Relaxed structures from a DFT study of these cases:
- an O vacancy with added S near the interface of amorphous HfO2 on amorphous InGaZn4O7
- an O vacancy near the interface of amorphous HfO2 on amorphous InGaZn4O7

They can include metastable forms and reference structures, such as a clean host or a free molecule. Learned potentials proposed many of the starting structures, and made any amorphous part.

A periodic cell (Ga11Hf40In11O156SZn44), relaxed in r2SCAN:
263
Lattice="11 0 0 0 11 0 0 0 26.5684" pbc="T T T"
O 4.367 8.614 0.162
O 10.936 7.104 0.552
O 2.935 6.468 0.675
In 1.457 2.493 0.852
O 6.77 8.96 0.901
O 9.707 9.487 0.86
Zn 7.333 7.098 1.11
Zn 0.155 10.763 1.061
O 6.173 5.538 1.317
Zn 5.91 1.776 1.405
O 1.276 4.456 1.486
Zn 2.844 8.352 1.475
O 1.844 9.945 1.543
O 5.16 10.968 1.529
In 7.987 10.502 1.579
O 10.86 1.55 2.029
Zn 4.428 6.012 1.963
Zn 3.321 0.045 2.164
Zn 10.179 7.93 2.168
O 7.802 1.424 2.334
O 2.631 1.849 2.473
Zn 5.535 9.131 2.497
O 5.422 3.218 2.571
O 8.918 4.112 2.644
Zn 6.942 4.35 2.674
Ga 9.307 2.347 2.772
O 8.437 7.249 2.764
O 4.245 7.789 2.878
Zn 1.49 5.169 3.22
O 3.469 5.404 3.604
O 0.138 6.516 3.632
O 7.055 9.941 3.564
Zn 0.997 1.836 3.716
In 3.753 3.201 3.721
O 10.271 9.18 3.889
O 4.015 10.58 4.012
In 9.076 5.697 4.084
Zn 5.817 0.251 4.348
O 1.743 3.515 4.441
Zn 8.225 8.673 4.41
O 9.978 1.879 4.511
O 7.126 4.874 4.595
Ga 3.632 7.032 4.601
O 2.213 8.357 4.561
Ga 0.426 7.968 4.741
Zn 10.162 10.94 4.711
O 5.054 2.059 5.017
O 1.289 0.294 5.088
Ga 2.76 10.031 5.163
Zn 6.396 3.358 5.441
O 8.31 7.197 5.633
O 5.079 7.372 5.691
O 10.087 4.959 5.824
Zn 1.081 4.686 5.908
Zn 9.595 3.073 6.093
Zn 6.567 6.14 6.057
O 8.939 10.404 6.113
O 2.414 6.099 6.231
O 6.05 10.849 6.353
Ga 1.217 1.356 6.635
O 0.131 7.957 6.552
O 7.802 2.425 6.713
Zn 5.411 8.992 6.682
Zn 4.713 1.295 6.752
O 5.398 4.505 6.844
Ga 7.721 0.508 6.925
O 0.489 2.998 6.92
O 3.325 9.487 6.875
In 9.516 6.585 7.27
O 2.892 1.132 7.381
Zn 3.758 5.303 7.423
Zn 10.243 9.578 7.368
Zn 2.029 7.675 7.525
O 0.167 0.294 7.72
O 7.695 5.517 7.907
O 6.412 8.356 8.276
In 6.643 3.648 8.374
O 5.281 2.021 8.477
Ga 2.705 10.463 8.457
O 7.738 0.291 8.741
Zn 0.698 3.894 8.714
O 10.772 5.603 8.653
O 9.453 8.388 8.742
O 2.669 4.15 8.838
O 3.561 6.909 8.778
O 1.513 9.08 8.851
Zn 3.374 2.362 9.18
Zn 4.687 8.385 9.362
Ga 0.301 0.941 9.452
In 6.787 6.481 9.507
Zn 5.789 0.577 9.646
O 4.25 10.265 9.573
O 2.108 0.785 9.822
O 10.765 2.613 9.823
In 7.755 9.372 9.763
O 5.422 4.908 9.972
In 10.985 8.959 10.318
Zn 8.344 1.381 10.415
O 7.436 3.135 10.357
In 3.382 5.519 10.377
Ga 10.289 5.956 10.363
O 10.144 10.905 10.378
O 8.455 6.163 10.806
O 6.122 8.023 10.768
O 4.161 2.084 11.011
O 6.966 0.013 11.106
O 0.561 7.098 11.075
Zn 5.659 3.366 11.317
In 3.365 0.004 11.521
O 8.973 8.91 11.469
Zn 8.469 4.31 11.601
O 10.452 4.582 11.592
Zn 10.866 2.677 11.811
O 1.603 9.82 11.887
O 2.38 4.603 11.995
O 3.752 6.924 11.996
Zn 2.158 8.017 12.122
Zn 9.426 10.676 12.237
O 9.162 1.665 12.28
Zn 2.837 2.682 12.349
Ga 5.219 7.961 12.437
Zn 8.29 7.427 12.47
O 4.737 9.721 12.541
Zn 0.723 5.572 12.803
O 1.153 1.755 12.919
Zn 6.383 10.797 12.943
O 5.164 4.019 13.085
O 6.54 7.08 13.365
O 3.814 0.904 13.474
O 8.12 4.172 13.502
Zn 3.517 5.096 13.592
O 1.429 7.224 13.714
Zn 1.041 10.796 13.653
O 6.62 1.628 13.759
Ga 8.334 2.36 13.83
Zn 6.448 5.146 13.872
O 9.459 6.79 13.86
O 10.181 9.996 13.876
O 3.107 3.181 14.338
Zn 10.752 8.137 14.309
O 7.106 9.622 14.354
S 10.981 4.346 14.595
Zn 4.082 10.255 14.619
Hf 4.918 2.217 14.686
O 4.491 8.24 14.771
O 2.184 9.713 14.885
Hf 1.388 2.508 14.992
O 9.242 1.508 15.178
Hf 9.05 5.594 15.443
O 3.12 5.749 15.382
Hf 2.555 7.702 15.412
Hf 8.73 10.34 15.398
Hf 6.425 7.915 15.53
O 0.935 0.756 15.594
O 7.057 5.925 15.595
O 4.799 0.69 16.035
O 5.127 3.759 16.033
O 8.477 8.244 16.091
O 0.616 7.899 16.154
O 8.197 3.881 16.252
O 7.57 0.441 16.64
O 10.224 9.973 16.639
O 1.968 3.206 16.822
Hf 1.303 10.233 16.899
Hf 3.404 4.653 17.092
O 5.258 6.519 17.082
O 5.867 9.073 17.077
Hf 8.759 2.147 17.169
O 9.747 6.06 17.248
O 2.863 8.758 17.203
Hf 6.541 4.691 17.409
Hf 10.098 8.047 17.518
Hf 5.841 0.055 17.715
O 1.901 0.676 18.092
O 10.258 3.525 18.09
Hf 4.392 7.892 18.247
O 10.091 1.042 18.299
O 7.222 2.805 18.303
O 2.897 6.194 18.315
Hf 0.885 2.299 18.541
O 4.838 4.22 18.51
O 0.316 9.399 18.669
O 7.607 5.78 18.775
O 8.72 8.659 18.933
O 4.665 9.874 18.983
O 7.405 0.196 19.108
O 5.061 1.478 19.24
Hf 9.496 5.089 19.223
O 2.25 3.776 19.281
O 0.28 6.879 19.374
Hf 9.318 10.609 19.574
O 5.603 7.412 19.858
Hf 4.134 3.211 20.115
Hf 1.806 5.657 20.101
Hf 7.154 1.952 20.317
Hf 7.619 7.692 20.316
O 8.595 3.607 20.38
Hf 1.036 8.746 20.4
O 0.574 1.974 20.532
O 2.756 7.567 20.585
O 2.354 10.301 20.574
Hf 4.314 10.951 20.581
O 10.889 4.668 20.761
O 8.936 1.103 20.865
O 8.94 6.396 20.944
O 5.861 3.396 21.117
O 10.834 10.324 21.066
O 3.283 1.653 21.199
O 3.552 5.004 21.202
O 8.309 9.5 21.313
O 6.107 0.52 21.481
Hf 9.957 2.723 21.591
Hf 4.653 7.36 21.689
Hf 1.537 0.694 21.848
O 4.67 9.426 21.914
O 10.912 7.975 22.09
O 6.669 7.967 22.183
O 1.379 5.945 22.317
Hf 10.185 5.884 22.479
O 7.84 2.524 22.687
O 5.704 5.863 22.67
Hf 6.549 10.027 22.741
Hf 9.835 9.852 22.854
O 10.8 1.141 22.962
O 1.71 3.268 22.976
Hf 6.513 4.049 22.975
O 1.626 9.704 23.009
O 10.269 3.927 23.22
Hf 2.938 4.686 23.157
O 8.243 5.474 23.438
O 3.525 7.268 23.376
Hf 1.494 7.701 23.491
O 4.595 3.466 23.635
O 8.243 10.873 23.585
O 2.327 0.991 23.788
O 8.79 8.256 23.803
Hf 7.071 7.054 24.11
O 5.692 0.575 24.257
Hf 0.513 2.466 24.494
O 10.921 6.697 24.489
O 6.008 8.868 24.525
Hf 7.733 1.504 24.668
O 10.761 9.642 24.73
Hf 4.031 1.873 24.858
Zn 9.109 4.138 24.915
O 2.429 5.671 24.879
O 7.152 3.572 24.981
Hf 1.812 10.423 25.002
O 9.517 2.086 25.127
O 5.559 6.105 25.276
O 2.12 8.408 25.305
Hf 3.88 7.165 25.491
O 2.369 2.903 25.594
Hf 9.818 8.079 25.648
O 3.627 0.016 25.779
O 10.956 4.095 25.755
O 8.168 6.96 25.915
O 0.791 0.862 26.057
Hf 5.531 10.177 26.075
O 7.25 0.405 26.342
Zn 5.877 4.391 26.274
O 5.076 2.596 26.382
Hf 1.07 5.623 26.422

A periodic cell (Ga11Hf40In11O156SZn44, charge +1, net moment 1 μB), relaxed in r2SCAN:
263
Lattice="11 0 0 0 11 0 0 0 26.5684" pbc="T T T"
O 4.362 8.607 0.176
O 10.932 7.095 0.539
O 2.937 6.459 0.676
O 9.714 9.482 0.835
In 1.46 2.475 0.857
O 6.769 8.952 0.905
Zn 7.335 7.092 1.118
Zn 0.171 10.748 1.068
O 6.181 5.531 1.316
Zn 5.91 1.77 1.409
O 1.277 4.441 1.492
Zn 2.847 8.342 1.492
O 5.159 10.962 1.527
O 1.847 9.934 1.579
In 7.991 10.495 1.568
O 10.864 1.537 2.027
Zn 4.435 6.004 1.965
Zn 3.327 0.036 2.185
Zn 10.188 7.92 2.164
O 7.809 1.42 2.31
O 2.635 1.84 2.479
Zn 5.54 9.128 2.508
O 5.416 3.219 2.558
O 8.92 4.105 2.653
Zn 6.943 4.342 2.681
Ga 9.31 2.34 2.769
O 8.445 7.244 2.767
O 4.255 7.779 2.885
Zn 1.497 5.161 3.224
O 3.474 5.397 3.608
O 0.144 6.508 3.634
O 7.067 9.94 3.566
Zn 1 1.829 3.718
In 3.76 3.195 3.726
O 10.276 9.17 3.889
O 4.031 10.57 4.027
In 9.083 5.689 4.091
Zn 5.831 0.247 4.361
O 1.749 3.506 4.444
Zn 8.23 8.658 4.401
O 9.98 1.872 4.509
O 7.128 4.873 4.602
Ga 3.641 7.025 4.606
O 2.221 8.348 4.571
Ga 0.431 7.961 4.746
Zn 10.168 10.932 4.707
O 5.071 2.061 5.022
O 1.298 0.287 5.09
Ga 2.767 10.022 5.17
Zn 6.406 3.361 5.462
O 8.319 7.191 5.643
O 5.083 7.37 5.702
O 10.097 4.955 5.837
Zn 1.092 4.681 5.906
Zn 9.605 3.066 6.094
Zn 6.573 6.142 6.061
O 8.956 10.41 6.124
O 2.423 6.09 6.243
O 6.059 10.851 6.371
Ga 1.234 1.348 6.634
O 0.14 7.949 6.56
O 7.811 2.427 6.731
Zn 5.42 8.99 6.688
Zn 4.724 1.304 6.758
Ga 7.735 0.512 6.929
O 0.499 2.987 6.922
O 5.41 4.507 6.872
O 3.321 9.483 6.89
In 9.527 6.576 7.279
O 2.907 1.135 7.389
Zn 3.767 5.308 7.443
Zn 10.25 9.569 7.367
Zn 2.046 7.673 7.528
O 0.208 0.267 7.728
O 7.709 5.511 7.934
O 6.419 8.355 8.283
In 6.651 3.65 8.399
O 5.289 2.023 8.498
Ga 2.7 10.462 8.465
O 7.756 0.288 8.749
Zn 0.715 3.901 8.696
O 10.771 5.599 8.687
O 3.575 6.9 8.79
O 9.473 8.387 8.758
O 2.673 4.163 8.871
O 1.541 9.056 8.887
Zn 3.374 2.368 9.181
Ga 0.307 0.942 9.448
Zn 4.694 8.374 9.37
In 6.789 6.486 9.516
Zn 5.82 0.54 9.597
O 4.262 10.261 9.581
O 2.113 0.789 9.825
O 10.742 2.62 9.786
In 7.784 9.364 9.774
O 5.426 4.924 10.028
In 0.005 8.95 10.33
Zn 8.305 1.384 10.435
O 7.415 3.148 10.405
In 3.382 5.532 10.414
Ga 10.288 5.939 10.392
O 10.171 10.91 10.401
O 8.461 6.17 10.825
O 6.17 8.054 10.774
O 4.107 2.136 11.034
O 6.961 0.002 11.104
O 0.565 7.08 11.128
Zn 5.615 3.367 11.348
In 3.433 0.018 11.501
O 9.019 8.907 11.485
Zn 8.431 4.343 11.632
Zn 10.778 2.671 11.736
O 10.439 4.587 11.683
O 3.797 7.001 11.946
O 1.659 9.848 11.891
O 2.36 4.648 12.06
Zn 2.217 8.057 12.158
Zn 9.45 10.678 12.244
O 9.101 1.669 12.301
Zn 2.76 2.686 12.376
Ga 5.278 7.988 12.434
Zn 8.334 7.441 12.5
O 4.799 9.753 12.623
Zn 0.687 5.715 12.795
O 1.025 1.805 12.91
Zn 6.476 10.796 12.974
O 5.093 3.989 13.165
O 3.712 0.932 13.435
O 6.593 7.116 13.392
O 8.127 4.234 13.549
Zn 1.124 10.731 13.633
Zn 3.415 5.006 13.705
O 6.584 1.659 13.783
Ga 8.279 2.419 13.844
Zn 6.392 5.172 13.846
O 9.593 6.714 13.79
O 1.49 7.305 13.767
O 10.243 10.039 13.883
O 7.343 9.674 14.34
O 2.906 3.109 14.435
Zn 10.748 8.167 14.363
Zn 4.088 10.271 14.611
Hf 4.814 2.218 14.68
S 0.114 4.707 14.827
O 4.524 8.259 14.847
Hf 1.082 2.441 14.91
O 2.223 9.709 14.947
O 9.434 1.721 15.131
Hf 8.801 10.633 15.343
O 3.099 5.722 15.461
Hf 8.912 5.754 15.54
Hf 2.606 7.704 15.486
O 0.864 0.676 15.575
O 6.846 5.851 15.619
Hf 6.415 7.926 15.625
O 4.767 0.656 15.975
O 4.979 3.689 16.114
O 8.559 7.723 16.054
O 0.623 7.966 16.196
O 8.167 3.973 16.34
O 7.533 0.788 16.463
O 10.007 9.867 16.642
O 1.664 3.186 16.756
O 6.408 9.337 16.947
Hf 1.244 10.195 16.907
Hf 3.235 4.487 17.1
O 5.26 6.796 17.198
Hf 8.703 2.276 17.279
O 9.852 5.94 17.348
O 2.825 8.767 17.279
Hf 6.447 4.756 17.466
Hf 5.915 0.104 17.621
Hf 10.099 7.941 17.564
O 1.928 0.647 18.044
O 10.13 1 18.192
O 10.199 3.482 18.231
O 2.763 6.115 18.235
O 7.2 2.966 18.416
Hf 0.845 2.226 18.526
O 4.746 4.302 18.525
Hf 4.133 7.777 18.488
O 0.254 9.424 18.67
O 7.572 5.846 18.78
O 8.702 8.651 18.903
O 4.749 9.812 18.86
O 7.505 0.344 18.97
O 5.058 1.488 19.198
O 2.253 3.727 19.176
Hf 9.427 5.072 19.278
O 0.306 6.936 19.404
Hf 9.342 10.597 19.516
O 5.596 7.391 19.905
Hf 4.131 3.176 20.11
Hf 1.78 5.598 20.085
Hf 7.603 7.704 20.3
Hf 7.167 1.968 20.369
O 2.855 7.546 20.402
Hf 1.027 8.724 20.384
O 0.615 1.95 20.526
O 8.566 3.648 20.507
O 2.373 10.26 20.497
Hf 4.326 10.914 20.462
O 10.909 4.666 20.744
O 8.982 1.119 20.816
O 8.945 6.421 20.943
O 10.852 10.316 21.047
O 5.834 3.401 21.119
O 3.299 1.598 21.173
O 3.493 4.951 21.168
O 8.31 9.515 21.262
O 6.114 0.479 21.395
Hf 10.014 2.705 21.582
Hf 4.68 7.391 21.73
Hf 1.569 0.636 21.836
O 4.656 9.446 21.88
O 10.902 7.995 22.091
O 6.673 7.991 22.196
O 1.384 5.997 22.278
Hf 10.172 5.887 22.488
O 7.761 2.46 22.676
O 5.686 5.868 22.673
Hf 9.805 9.845 22.815
Hf 6.508 10.054 22.75
O 10.823 1.139 22.936
O 1.709 3.311 22.993
Hf 6.519 4.053 22.975
O 1.705 9.695 22.973
O 10.256 3.925 23.206
Hf 2.949 4.719 23.153
O 8.229 5.477 23.422
O 3.486 7.261 23.36
Hf 1.456 7.715 23.517
O 4.594 3.482 23.637
O 8.229 10.864 23.568
O 2.321 1.007 23.773
O 8.777 8.26 23.799
Hf 7.067 7.059 24.119
O 5.687 0.557 24.219
Hf 0.528 2.455 24.487
O 10.889 6.678 24.474
O 5.959 8.851 24.52
Hf 7.726 1.498 24.662
O 10.802 9.591 24.659
Hf 4.035 1.882 24.851
Zn 9.122 4.123 24.92
O 2.408 5.683 24.879
O 7.172 3.577 24.971
Hf 1.829 10.427 24.983
O 9.522 2.067 25.091
O 5.549 6.099 25.275
O 2.126 8.417 25.315
Hf 3.874 7.168 25.493
O 2.379 2.887 25.608
Hf 9.812 8.082 25.643
O 3.632 0.018 25.766
O 10.961 4.076 25.751
O 8.163 6.965 25.912
O 0.792 0.841 26.044
Hf 5.523 10.164 26.083
O 7.247 0.379 26.321
Zn 5.89 4.389 26.273
O 5.112 2.579 26.359
Hf 1.07 5.606 26.436

A periodic cell (Ga11Hf40In11O156SZn44, charge +3, net moment 1 μB), relaxed in r2SCAN:
263
Lattice="11 0 0 0 11 0 0 0 26.5684" pbc="T T T"
O 4.405 8.58 0.146
O 10.945 7.085 0.546
O 2.963 6.446 0.655
In 1.441 2.496 0.849
O 9.725 9.468 0.843
O 6.761 8.948 0.95
Zn 0.154 10.767 1.043
Zn 7.348 7.099 1.142
O 6.179 5.543 1.313
O 1.901 9.972 1.337
Zn 5.93 1.768 1.447
O 1.28 4.46 1.486
Zn 2.874 8.353 1.468
O 5.171 10.982 1.489
In 8.006 10.475 1.603
O 10.841 1.547 2.003
Zn 4.432 6.007 1.99
Zn 3.323 0.058 2.136
Zn 10.18 7.904 2.187
O 7.798 1.432 2.262
O 2.612 1.846 2.472
O 5.358 3.248 2.5
Zn 5.532 9.138 2.555
O 8.879 4.12 2.673
Zn 6.906 4.351 2.708
Ga 9.289 2.358 2.763
O 8.429 7.263 2.788
O 4.227 7.794 2.881
Zn 1.466 5.181 3.227
O 3.456 5.411 3.615
O 0.113 6.525 3.645
O 7.045 9.971 3.588
Zn 0.971 1.849 3.714
In 3.723 3.211 3.731
O 10.255 9.189 3.902
O 3.998 10.577 3.986
In 9.039 5.711 4.121
Zn 5.785 0.249 4.402
O 1.711 3.529 4.438
O 9.953 1.888 4.498
O 2.184 8.376 4.543
Zn 8.217 8.71 4.468
O 7.068 4.901 4.605
Ga 3.596 7.041 4.628
Zn 10.148 10.952 4.724
Ga 0.403 7.974 4.77
O 5.044 2.092 5.012
O 1.275 0.32 5.086
Ga 2.736 10.046 5.154
Zn 6.382 3.389 5.511
O 8.271 7.21 5.671
O 5.042 7.412 5.716
Zn 1.053 4.707 5.909
O 10.052 4.981 5.862
Zn 9.569 3.083 6.098
Zn 6.524 6.173 6.088
O 8.897 10.416 6.109
O 2.388 6.128 6.23
O 6 10.88 6.4
Ga 1.198 1.377 6.635
O 0.104 7.971 6.582
O 7.775 2.452 6.732
Zn 4.688 1.364 6.773
Zn 5.355 9.01 6.75
Ga 7.695 0.536 6.935
O 0.459 3.014 6.922
O 5.373 4.541 6.888
O 3.253 9.514 6.885
In 9.471 6.601 7.32
O 2.869 1.177 7.399
Zn 3.724 5.346 7.439
Zn 10.19 9.588 7.373
Zn 1.997 7.716 7.551
O 0.165 0.28 7.717
O 7.639 5.576 7.995
In 6.606 3.712 8.448
O 6.356 8.406 8.367
O 5.238 2.083 8.523
Ga 2.632 10.501 8.456
Zn 0.64 3.935 8.702
O 10.725 5.649 8.73
O 7.728 0.325 8.75
O 3.536 6.966 8.796
O 9.422 8.428 8.78
O 2.607 4.209 8.861
O 1.5 9.09 8.939
Zn 3.316 2.417 9.182
Ga 0.206 0.965 9.437
Zn 4.636 8.443 9.456
Zn 5.773 0.565 9.571
In 6.72 6.552 9.6
O 4.183 10.329 9.583
O 2.018 0.838 9.818
O 10.624 2.644 9.752
In 7.745 9.418 9.818
O 5.362 4.962 10.049
In 3.316 5.596 10.385
Ga 10.231 5.981 10.437
In 10.937 8.977 10.356
Zn 8.271 1.418 10.472
O 7.363 3.186 10.465
O 10.118 10.942 10.456
O 8.403 6.224 10.875
O 6.073 8.128 10.886
O 6.905 0.062 11.079
O 3.994 2.191 11.074
O 0.512 7.125 11.192
Zn 5.549 3.396 11.356
In 3.271 0.105 11.465
O 8.977 8.94 11.52
Zn 10.684 2.7 11.696
Zn 8.364 4.406 11.691
O 10.374 4.614 11.703
O 2.284 4.744 12.031
O 3.771 6.984 12.035
O 1.578 9.885 12.016
Zn 2.18 8.08 12.212
Zn 2.635 2.838 12.342
O 9.075 1.639 12.36
Zn 9.445 10.666 12.364
Zn 8.277 7.504 12.569
Ga 5.195 8.086 12.579
O 4.687 9.94 12.596
Zn 0.605 5.754 12.84
O 0.952 1.934 12.887
Zn 6.458 10.881 12.931
O 5.026 4.012 13.187
O 6.539 7.012 13.428
O 3.583 0.989 13.5
Zn 3.441 5.294 13.527
O 8.113 4.27 13.627
O 6.608 1.716 13.79
O 9.626 6.669 13.762
Zn 1.026 10.572 13.799
Ga 8.339 2.429 13.901
Zn 6.364 5.115 13.93
O 1.594 7.304 13.855
O 10.091 9.9 14.037
O 7.183 9.478 14.07
O 2.873 2.966 14.384
Zn 10.829 8.069 14.415
O 4.484 8.259 14.539
Zn 4.053 10.305 14.591
Hf 4.832 2.279 14.656
Hf 0.867 2.434 14.874
S 0.233 4.872 14.966
O 9.723 2.135 15.129
O 2.28 9.656 15.103
O 3.165 5.648 15.405
O 0.9 0.637 15.517
Hf 8.889 5.752 15.506
Hf 6.263 7.848 15.503
Hf 8.516 9.944 15.551
Hf 2.715 7.666 15.658
O 6.786 5.857 15.789
O 4.882 0.638 15.897
O 8.557 7.819 15.895
O 5.001 3.641 16.121
O 0.69 7.845 16.241
O 7.766 0.695 16.295
O 8.207 3.944 16.303
O 1.688 3.161 16.708
O 6.692 9.415 16.693
O 10.104 9.799 16.743
O 4.822 7.268 16.858
Hf 1.224 10.237 16.959
Hf 8.928 2.197 17.092
Hf 3.236 4.456 17.058
O 9.723 5.966 17.364
Hf 6.049 0.13 17.531
Hf 6.553 4.487 17.484
O 2.688 8.819 17.469
Hf 10.258 7.883 17.653
O 1.991 0.68 18.048
O 10.227 0.977 18.197
O 10.27 3.481 18.158
O 2.773 6.093 18.193
O 7.281 2.731 18.257
Hf 0.908 2.24 18.54
O 4.779 4.295 18.496
Hf 4.065 7.864 18.544
O 4.886 9.829 18.723
O 7.516 5.667 18.799
O 0.275 9.431 18.768
O 7.574 0.212 18.913
O 8.727 8.563 18.873
O 5.144 1.474 19.143
O 2.303 3.712 19.174
Hf 9.431 5 19.256
O 0.364 6.94 19.37
Hf 9.414 10.52 19.499
O 5.626 7.372 19.838
Hf 4.19 3.165 20.089
Hf 1.815 5.566 20.067
Hf 7.226 1.879 20.258
Hf 7.64 7.657 20.288
O 8.603 3.534 20.409
O 2.886 7.505 20.421
Hf 1.095 8.711 20.43
Hf 4.398 10.9 20.382
O 0.651 1.931 20.544
O 2.454 10.23 20.479
O 10.937 4.651 20.703
O 9.008 1.036 20.797
O 8.957 6.343 20.942
O 3.368 1.564 21.126
O 5.923 3.337 21.068
O 3.56 4.937 21.143
O 10.923 10.302 21.088
O 8.38 9.447 21.233
O 6.169 0.449 21.348
Hf 10.015 2.634 21.589
Hf 4.739 7.333 21.696
Hf 1.626 0.61 21.825
O 4.725 9.405 21.787
O 10.954 7.946 22.087
O 6.716 7.955 22.176
O 1.429 5.948 22.262
Hf 10.237 5.854 22.473
O 5.778 5.816 22.622
O 7.897 2.462 22.69
Hf 6.549 10.017 22.71
Hf 9.863 9.787 22.82
O 10.883 1.126 22.947
Hf 6.564 3.99 22.924
O 1.818 3.273 23.009
O 1.749 9.652 22.978
Hf 3.023 4.711 23.139
O 10.35 3.898 23.17
O 3.553 7.213 23.332
O 8.286 5.383 23.493
Hf 1.517 7.67 23.515
O 8.278 10.819 23.534
O 4.658 3.441 23.598
O 2.388 0.958 23.766
O 8.84 8.188 23.768
Hf 7.115 7.032 24.107
O 5.751 0.554 24.175
Hf 0.609 2.436 24.473
O 10.942 6.647 24.481
O 6.022 8.833 24.49
Hf 7.769 1.419 24.656
O 10.833 9.571 24.674
Hf 4.061 1.833 24.782
Zn 9.174 4.066 24.859
O 2.452 5.656 24.858
O 7.164 3.49 24.981
Hf 1.873 10.389 25.025
O 9.552 2.1 25.083
O 5.593 6.061 25.232
O 2.172 8.373 25.303
Hf 3.917 7.131 25.488
O 2.487 2.834 25.633
O 3.705 0.002 25.729
O 0.044 4.04 25.729
Hf 9.844 8.061 25.654
O 8.163 6.993 25.921
O 0.811 0.853 26.003
Hf 5.576 10.125 26.082
O 7.327 0.293 26.287
O 5.264 2.574 26.321
Zn 5.954 4.419 26.281
Hf 1.103 5.617 26.424
